Relaxed structures: amorphous Si20Ge5Se75

A learned potential made each cell by melting and quenching, and set its density. DFT then relaxed only the atoms.

A cell of the glass (4 Ge, 60 Se and 16 Si atoms), relaxed in r2SCAN-D3:
80
Lattice="13.8697 0 0 0 13.8697 0 0 0 13.8697" pbc="T T T"
Si 2.024 3.866 0.117
Si 11.056 1.106 0.619
Se 8.803 0.654 0.673
Se 5.177 1.404 0.939
Se 11.506 3.333 0.875
Ge 2.926 0.573 1.016
Se 3.767 4.983 1.079
Se 0.074 11.131 1.259
Se 1.316 2.238 1.575
Se 10.716 7.384 1.682
Se 2.346 10.987 2.059
Se 9.089 5.749 2.398
Se 11.987 13.852 2.387
Si 8.683 1.034 2.914
Se 2.637 13.068 2.98
Se 7.457 2.853 3.515
Se 13.605 8.54 3.523
Se 10.767 1.462 3.776
Se 2.084 6.153 3.957
Se 7.539 13.27 4.059
Se 8.195 6.731 4.265
Se 13.778 10.533 4.79
Se 2.645 4.125 5.046
Si 6.931 1.308 5.136
Se 12.501 5.338 5.116
Si 0.269 6.919 5.057
Se 0.719 1.637 5.637
Se 13.325 13.523 5.823
Se 4.819 1.372 5.981
Se 9.037 5.56 6.144
Se 10.883 8.738 6.257
Si 11.092 6.479 6.503
Si 13.019 9.47 6.669
Se 5.781 4.925 6.864
Se 8.104 1.836 7.031
Se 3.441 4.763 7.132
Se 0.682 7.827 7.101
Se 2.772 11.563 7.112
Si 6.044 2.699 7.412
Ge 0.646 12.496 7.626
Ge 0.037 2.092 7.884
Se 11.559 2.405 7.951
Se 7.507 11.635 8.213
Se 12.868 10.931 8.403
Se 11.387 6.255 8.746
Se 3.954 12.64 8.891
Se 0.617 4.065 9.086
Se 5.098 8.933 9.085
Si 12.202 4.188 9.215
Se 0.818 0.314 9.252
Si 5.6 11.129 9.402
Se 5.664 2.953 9.63
Se 8.717 8.316 10.233
Si 8.138 12.256 10.318
Se 7.965 6.067 10.357
Se 1.544 8.659 10.444
Se 6.017 0.877 10.649
Se 8.4 0.619 10.726
Si 3.784 8.42 10.89
Se 10.098 11.201 10.961
Se 4.166 6.2 11.225
Se 11.162 4.163 11.266
Se 6.362 11.529 11.536
Se 1.281 12.249 11.924
Si 6.348 6.162 11.979
Se 13.687 1.558 12.243
Se 3.084 2.989 12.162
Si 1.711 10.023 12.263
Se 11.662 0.352 12.415
Ge 8.927 8.397 12.574
Si 12.688 3.529 12.808
Se 3.892 9.653 12.813
Se 3.203 13.255 12.808
Se 6.778 4.059 12.876
Se 0.333 5.203 13.241
Se 9.54 10.638 13.176
Se 10.615 6.864 13.299
Se 6.768 7.84 13.465
Si 4.77 3.358 13.674
Se 0.13 9.261 13.746

A cell of the glass (4 Ge, 60 Se and 16 Si atoms), relaxed in r2SCAN-D3:
80
Lattice="13.8697 0 0 0 13.8697 0 0 0 13.8697" pbc="T T T"
Se 2.814 5.132 0.039
Se 11.128 10.341 0.436
Ge 5.434 7.361 0.589
Se 1.84 8.276 0.571
Se 6.427 0.348 0.798
Se 7.151 9.004 0.817
Se 6.248 5.128 1.026
Se 9.983 12.2 1.496
Se 4.48 13.344 1.682
Se 2.879 1.238 1.757
Se 1.577 4.247 1.828
Se 9.692 6.863 1.962
Se 3.706 8.331 1.987
Se 9.118 2.551 2.423
Se 7.921 0.603 2.68
Si 8.012 8.174 2.752
Se 13.078 0.252 3.214
Si 11.352 12.604 3.321
Se 3.221 4.501 3.531
Se 12.264 4.618 3.751
Ge 10.094 5.568 3.917
Se 12.518 10.713 3.861
Se 6.478 7.055 4.059
Se 2.144 11.758 4.121
Se 8.364 3.969 4.231
Se 8.534 9.897 4.176
Si 0.012 12.429 4.543
Se 0.526 7.464 4.562
Se 1.852 3.379 5.126
Se 10.002 13.292 5.088
Se 3.414 13.418 5.201
Si 12.662 6.206 5.36
Si 6.864 8.895 5.374
Se 4.898 10.043 5.361
Se 10.559 7.005 5.732
Ge 11.625 0.223 6.671
Se 12.292 2.502 6.727
Si 1.207 7.234 6.732
Se 13.651 12.852 6.773
Se 5.12 3.346 6.866
Si 2.973 4.161 6.951
Se 3.312 6.435 7.073
Se 7.409 8.013 7.405
Se 0.965 9.413 7.416
Si 4.989 10.988 7.431
Se 3.524 12.759 7.448
Se 13.445 5.823 7.484
Se 7.118 11.731 7.946
Se 9.788 4.252 8.44
Se 1.915 3.128 8.686
Si 8.111 9.801 8.654
Se 10.387 10.083 8.705
Se 10.53 0.282 8.803
Si 11.214 2.474 8.754
Se 4.375 9.533 9.097
Ge 5.502 3.565 9.198
Si 2.108 9.762 9.352
Se 6.837 1.654 9.718
Se 6.669 5.502 9.852
Se 1.222 11.771 10.009
Se 3.421 3.977 10.287
Si 8.645 4.511 10.404
Se 12.252 3.133 10.664
Se 7.746 9.199 10.839
Se 1.509 8.18 10.888
Si 10.023 9.328 10.863
Se 11.059 7.291 11.293
Se 8.16 2.53 11.462
Se 12.783 1.074 11.778
Se 3.085 0.459 11.904
Se 11.157 10.974 12.024
Si 2.24 12.215 12.008
Se 9.401 5.855 12.141
Se 4.729 7.372 12.223
Si 2.979 8.787 12.526
Se 3.969 10.83 12.504
Se 4.78 3.912 13.51
Se 0.014 2.15 13.594
Si 1.726 0.632 13.734
Se 0.766 12.415 13.74

A cell of the glass (4 Ge, 60 Se and 16 Si atoms), relaxed in r2SCAN-D3:
80
Lattice="13.8697 0 0 0 13.8697 0 0 0 13.8697" pbc="T T T"
Ge 8.784 13.176 0.04
Se 2.754 2.131 0.224
Se 6.952 3.747 0.298
Se 0.306 4.712 0.299
Se 3.662 5.496 0.354
Si 1.323 0.398 0.668
Se 10.59 11.783 0.653
Se 12.868 6.59 0.842
Si 6.922 8.859 0.806
Si 8.405 2.166 1.06
Si 4.373 7.509 1.208
Se 7.472 0.206 1.794
Se 10.125 8.231 1.813
Se 2.149 12.489 1.819
Se 13.593 1.48 1.932
Si 9.55 10.447 2.196
Se 7.283 10.703 2.153
Se 6.354 7.168 2.256
Se 2.564 8.158 2.495
Se 3.855 4.644 2.555
Se 9.478 3.361 2.702
Se 12.856 13.6 3.341
Si 2.822 6.3 3.797
Si 1.154 13.051 3.813
Se 11.345 7.701 4.019
Se 5.957 2.011 4.069
Se 10.272 11.201 4.244
Si 8.032 2.925 4.438
Se 2.502 0.897 4.514
Se 0.825 5.616 4.681
Se 0.908 11.173 5.086
Se 7.758 5.047 5.189
Si 10.22 9.162 5.28
Se 3.123 10.398 5.276
Se 4.395 6.535 5.423
Se 6.773 12.078 5.463
Ge 6.74 0.548 5.777
Se 8.109 8.435 5.836
Se 8.935 1.446 5.905
Se 13.267 2.511 6.313
Si 1.566 1.734 6.419
Si 1.693 5.269 6.787
Se 3.027 3.396 6.955
Se 6.672 4.569 7.231
Se 2.981 7.063 7.296
Se 11.544 12.894 7.283
Se 11.073 9.218 7.431
Se 3.706 10.685 7.519
Ge 5.607 12.122 7.515
Si 9.338 7.743 7.635
Se 5.298 0.623 7.664
Se 10.256 5.613 7.708
Ge 13.009 0.763 7.916
Se 1.389 0.091 8
Se 13.776 5.337 8.25
Si 8.264 5.321 8.733
Se 8.454 0.34 9.258
Se 0.618 7.305 9.289
Se 6.64 10.904 9.307
Si 10.588 13.433 9.289
Se 7.925 7.497 9.423
Se 11.981 1.255 9.991
Si 8.113 12.272 10.397
Se 6.094 3.058 10.534
Se 8.392 3.823 10.48
Se 2.746 4.612 10.498
Se 10.293 11.587 10.602
Se 4.149 0.876 10.804
Se 1.037 2.974 10.781
Se 1.714 6.491 11.298
Se 11.554 4.88 11.759
Si 2.301 1.462 11.931
Se 7.114 12.335 12.428
Se 0.883 13.578 12.401
Se 12.023 7.058 12.598
Se 5.897 2.174 12.697
Se 9.757 1.391 13.251
Se 8.672 8.475 13.38
Se 12.229 3.523 13.561
Se 4.903 9.125 13.579

A cell of the glass (4 Ge, 60 Se and 16 Si atoms), relaxed in r2SCAN-D3:
80
Lattice="13.8697 0 0 0 13.8697 0 0 0 13.8697" pbc="T T T"
Ge 2.777 4.157 0.061
Si 13.586 13.175 0.122
Se 11.381 13.711 0.192
Se 10.572 8.481 0.352
Se 7.506 0.577 0.508
Se 3.297 9.052 0.494
Si 10.814 6.283 0.921
Si 1.623 7.601 1.039
Se 3.635 0.485 1.102
Se 4.308 2.721 1.225
Si 6.458 10.63 1.236
Se 6.833 8.356 1.274
Se 8.598 11.351 1.672
Si 8.923 9.107 1.821
Se 8.938 5.4 1.902
Se 2.554 5.689 1.896
Se 0.422 0.127 2.141
Se 12.723 5.761 2.111
Si 12.033 0.318 2.326
Si 3.477 9.767 2.688
Se 0.376 8.428 2.804
Se 5.037 11.403 2.893
Se 11.263 2.374 2.965
Se 1.431 10.535 3.24
Se 6.043 4.664 3.618
Se 9.67 8.682 3.968
Se 11.295 12.833 4.028
Ge 9.223 6.389 4.054
Se 4.031 7.986 4.073
Se 4.012 1.877 4.686
Ge 10.975 1.13 4.933
Se 4.083 4.152 4.893
Se 7.888 3.091 5.216
Se 7.112 5.961 5.263
Se 10.689 5.222 5.533
Se 12.58 6.596 5.697
Se 6.619 9.546 5.687
Se 8.769 1.089 5.861
Se 4.251 9.288 5.988
Se 0.537 12.224 6.308
Se 12.566 2.064 6.426
Se 5.083 1.247 6.757
Se 11.384 9.987 7.123
Si 12.361 7.968 7.532
Se 7.31 10.953 7.455
Se 8.71 7.559 7.63
Se 0.69 8.596 7.672
Si 13.51 10.632 7.677
Se 3.705 13.532 7.655
Si 0.211 13.373 8.243
Se 12.16 0.747 8.337
Se 1.954 0.89 8.732
Se 9.805 4.151 8.916
Si 7.716 9.235 8.92
Se 7.516 1.403 8.998
Se 6.12 4.897 9.062
Si 9.708 6.381 9.316
Se 11.896 7.012 9.558
Se 5.68 8.501 9.692
Se 13.668 11.669 9.704
Si 7.797 3.505 9.803
Se 9.271 12.262 9.759
Se 9.148 10.026 10.512
Si 6.437 6.543 10.6
Si 7.213 1.035 11.259
Se 8.621 6.814 11.305
Se 4.996 0.583 11.439
Se 3.515 4.938 11.82
Se 7.781 3.115 12.036
Se 8.594 13.256 11.958
Se 1.027 13.85 12.241
Se 5.383 6.18 12.607
Se 11.278 5.067 12.9
Se 0.502 7.178 12.961
Se 2.082 11.781 12.96
Se 5.605 11.285 13.119
Se 0.588 3.339 13.445
Se 13.814 10.943 13.627
Ge 5.497 13.652 13.615
Si 13.362 5.305 13.811

A cell of the glass (4 Ge, 60 Se and 16 Si atoms), relaxed in r2SCAN-D3:
80
Lattice="13.8697 0 0 0 13.8697 0 0 0 13.8697" pbc="T T T"
Si 2.964 13.043 0.126
Se 7.935 1.235 0.202
Se 6.646 5.554 0.516
Se 11.268 9.981 0.518
Se 9.946 3.95 1.186
Si 6.342 0.03 1.331
Ge 0.414 6.091 1.342
Se 13.809 3.75 1.447
Se 11.284 0.564 1.746
Se 6.687 11.66 1.692
Si 9.38 1.829 1.855
Se 12.108 6.81 2.038
Si 2.399 10.839 1.975
Se 10.001 12.49 2.098
Se 6.614 7.108 2.18
Si 11.847 4.556 2.304
Se 0.411 9.753 2.337
Se 2.261 13.091 2.303
Se 8.864 7.547 2.936
Se 2.095 6.4 3.022
Si 6.196 1.117 3.418
Se 4.704 2.864 3.432
Se 3.699 9.767 3.526
Si 1.768 8.55 3.71
Se 8.4 1.614 3.919
Se 11.36 3.983 4.508
Ge 8.573 6.831 5.163
Se 5.434 13.718 5.182
Ge 4.03 1.749 5.417
Se 1.619 3.906 5.485
Se 11.009 9.425 5.632
Se 1.671 1.553 5.707
Se 12.577 5.554 5.682
Se 7.738 4.748 5.821
Se 11.004 13.395 5.779
Se 0.991 8.306 5.863
Se 0.508 12.078 5.912
Se 4.151 6.369 6.093
Se 10.835 7.182 6.365
Se 7.271 8.265 6.515
Si 1.546 10.265 6.921
Se 3.777 10.7 6.976
Si 3.149 4.585 7.116
Ge 6.29 6.172 7.105
Si 12.45 12.244 7.121
Se 4.639 2.894 7.43
Se 9.357 13.458 7.477
Se 11.559 10.255 7.797
Se 10.945 2.807 8.809
Se 2.289 5.597 9.005
Si 10.66 0.549 9.103
Se 1.106 9.98 9.139
Se 12.723 13.379 9.098
Se 2.684 13.648 9.123
Si 3.378 10.354 9.222
Se 5.986 5.451 9.327
Se 8.674 3.196 9.371
Se 9.171 7.585 9.58
Se 11.211 6.487 10.133
Se 4.229 8.504 10.16
Se 0.538 2.57 10.259
Se 6.52 9.08 10.358
Se 4.115 12.201 10.353
Si 2.219 4.057 10.685
Si 7.664 6.264 10.688
Si 2.214 1.152 10.882
Se 9.488 0.314 11.063
Se 3.968 2.643 11.079
Se 8.578 4.263 11.485
Se 10.851 12.428 11.991
Se 11.28 6.676 12.43
Se 6.699 7.306 12.463
Se 12.234 8.856 12.568
Se 1.327 0.173 12.749
Se 2.613 5.051 12.713
Se 1.165 6.898 13.1
Se 7.542 11.16 13.414
Se 4.77 0.489 13.613
Se 3.137 10.782 13.688
Si 9.764 11.63 13.801

A cell of the glass (4 Ge, 60 Se and 16 Si atoms), relaxed in r2SCAN-D3:
80
Lattice="13.8697 0 0 0 13.8697 0 0 0 13.8697" pbc="T T T"
Se 6.182 9.232 0.509
Se 2.379 7.201 0.767
Se 1.131 9.158 1.089
Se 12.55 1.297 1.223
Se 10.038 8.688 1.205
Se 5.578 2.85 1.627
Ge 13.363 3.476 1.605
Se 7.447 6.233 2.061
Si 5.866 7.876 2.3
Se 1.707 3.532 2.44
Se 4.051 11.446 2.638
Se 3.715 7.221 2.707
Se 7.738 11.809 2.896
Se 13.129 11.959 2.907
Si 6.72 4.271 2.97
Se 7.329 0.201 3.3
Se 12.317 4.572 3.415
Se 8.774 3.504 3.664
Se 0.953 13.361 3.768
Si 5.868 11.001 3.941
Si 0.545 4.286 4.265
Se 6.422 8.797 4.32
Si 2.583 11.879 4.359
Se 10.975 0.781 4.575
Se 12.056 10.923 4.704
Se 5.506 4.248 4.884
Se 0.777 6.442 5.01
Se 1.934 9.786 4.955
Ge 8.706 0.429 5.236
Si 7.656 3.825 5.627
Si 11.247 12.77 5.826
Se 3.675 13.17 5.879
Se 0.861 2.837 5.971
Se 5.553 11.753 6.097
Se 9.104 12.349 6.523
Se 8.371 5.744 6.659
Se 7.861 1.958 6.875
Se 2.204 6.159 6.875
Se 1.215 10.112 7.219
Se 12.818 13.346 7.424
Si 0.735 4.529 7.518
Se 12.469 5.411 7.643
Se 6.248 6.147 7.675
Se 13.263 8.839 7.754
Se 11.191 10.062 8.078
Se 7.299 9.783 8.711
Se 10.801 2.429 8.757
Se 5.806 0.171 8.882
Se 3.533 3.463 8.875
Si 12.041 11.963 9.042
Se 3.688 10.97 9.126
Ge 7.02 7.522 9.448
Se 1.234 3.758 9.574
Se 11.88 4.37 9.645
Si 5.53 10.084 10.135
Se 10.249 12.894 10.15
Se 0.109 11.63 10.224
Si 4.495 12.772 10.248
Se 8.937 6.603 10.538
Si 11.107 1.104 10.58
Se 6.285 1.595 10.725
Ge 3.988 2.215 10.83
Se 5.161 7.942 10.848
Se 2.779 0.167 11.034
Se 13.235 1.114 11.387
Se 5.804 11.676 11.771
Se 12.401 8.582 11.985
Se 8.894 10.067 12.077
Si 13.462 10.583 12.189
Se 10 2.031 12.365
Se 5.212 4.902 12.618
Se 3.309 3.526 12.689
Se 8.145 6.384 12.73
Si 12.167 2.223 13.054
Se 1.685 10.56 13.137
Si 10.841 9.735 13.209
Se 12.91 4.377 13.344
Se 6.734 3.328 13.528
Se 11.954 11.69 13.517
Si 8.254 8.544 13.623
